Relaxed crystal structures

Sr2AlGe3 (Pnma), relaxed in r2SCAN:
{"group": "Pnma", "cell": {"a": 7.22, "b": 4.427, "c": 19.268}, "sites": [["Sr", "4c", 0.1637, 0.25, 0.0784], ["Sr", "4c", 0.2158, 0.25, 0.3038], ["Al", "4c", 0.4654, 0.25, 0.9382], ["Ge", "4c", 0.1111, 0.25, 0.6889], ["Ge", "4c", 0.2145, 0.25, 0.4657], ["Ge", "4c", 0.4554, 0.25, 0.6947]]}

Pr2MgGe3 (Pnma), relaxed in r2SCAN:
{"group": "Pnma", "cell": {"a": 7.007, "b": 4.435, "c": 18.82}, "sites": [["Pr", "4c", 0.1608, 0.25, 0.0819], ["Pr", "4c", 0.1927, 0.25, 0.2995], ["Mg", "4c", 0.4485, 0.25, 0.9405], ["Ge", "4c", -0.0073, 0.25, 0.8121], ["Ge", "4c", 0.1312, 0.25, 0.6884], ["Ge", "4c", 0.2503, 0.25, 0.4675]]}

Tb2AlGe3 (Pnma), relaxed in r2SCAN:
{"group": "Pnma", "cell": {"a": 6.791, "b": 4.216, "c": 17.714}, "sites": [["Tb", "4c", 0.1763, 0.25, 0.2032], ["Tb", "4c", 0.168, 0.25, 0.4138], ["Al", "4c", 0.4488, 0.25, 0.5624], ["Ge", "4c", 0.025, 0.25, 0.6774], ["Ge", "4c", 0.1371, 0.25, 0.8133], ["Ge", "4c", 0.2475, 0.25, 0.0336]]}

Ca2AlGe3 (Pnma), relaxed in r2SCAN:
{"group": "Pnma", "cell": {"a": 7.037, "b": 4.204, "c": 18.535}, "sites": [["Ca", "4c", 0.1551, 0.25, 0.079], ["Ca", "4c", 0.2084, 0.25, 0.3022], ["Al", "4c", 0.4637, 0.25, 0.9411], ["Ge", "4c", 0.1156, 0.25, 0.6873], ["Ge", "4c", 0.2364, 0.25, 0.4653], ["Ge", "4c", 0.4684, 0.25, 0.6912]]}

Sr2MgGe3 (Pnma), relaxed in r2SCAN:
{"group": "Pnma", "cell": {"a": 7.119, "b": 4.576, "c": 20.038}, "sites": [["Sr", "4c", 0.1593, 0.25, 0.0794], ["Sr", "4c", 0.2104, 0.25, 0.3045], ["Mg", "4c", 0.4514, 0.25, 0.9341], ["Ge", "4c", 0.1149, 0.25, 0.6931], ["Ge", "4c", 0.2181, 0.25, 0.4687], ["Ge", "4c", 0.4608, 0.25, 0.695]]}

Tb2MgGe3 (Pnma), relaxed in r2SCAN:
{"group": "Pnma", "cell": {"a": 6.817, "b": 4.291, "c": 18.21}, "sites": [["Tb", "4c", 0.1601, 0.25, 0.0837], ["Tb", "4c", 0.1901, 0.25, 0.299], ["Mg", "4c", 0.4449, 0.25, 0.9408], ["Ge", "4c", 0.0027, 0.25, 0.8169], ["Ge", "4c", 0.1308, 0.25, 0.6882], ["Ge", "4c", 0.2624, 0.25, 0.4697]]}

La2CdGe3 (Pnma), relaxed in PBEsol:
{"group": "Pnma", "cell": {"a": 6.982, "b": 4.437, "c": 18.761}, "sites": [["La", "4c", 0.1811, 0.25, 0.0829], ["La", "4c", 0.1922, 0.25, 0.2993], ["Cd", "4c", 0.4481, 0.25, 0.9355], ["Ge", "4c", 0.1327, 0.25, 0.6915], ["Ge", "4c", 0.2547, 0.25, 0.4655], ["Ge", "4c", 0.4934, 0.25, 0.6844]]}
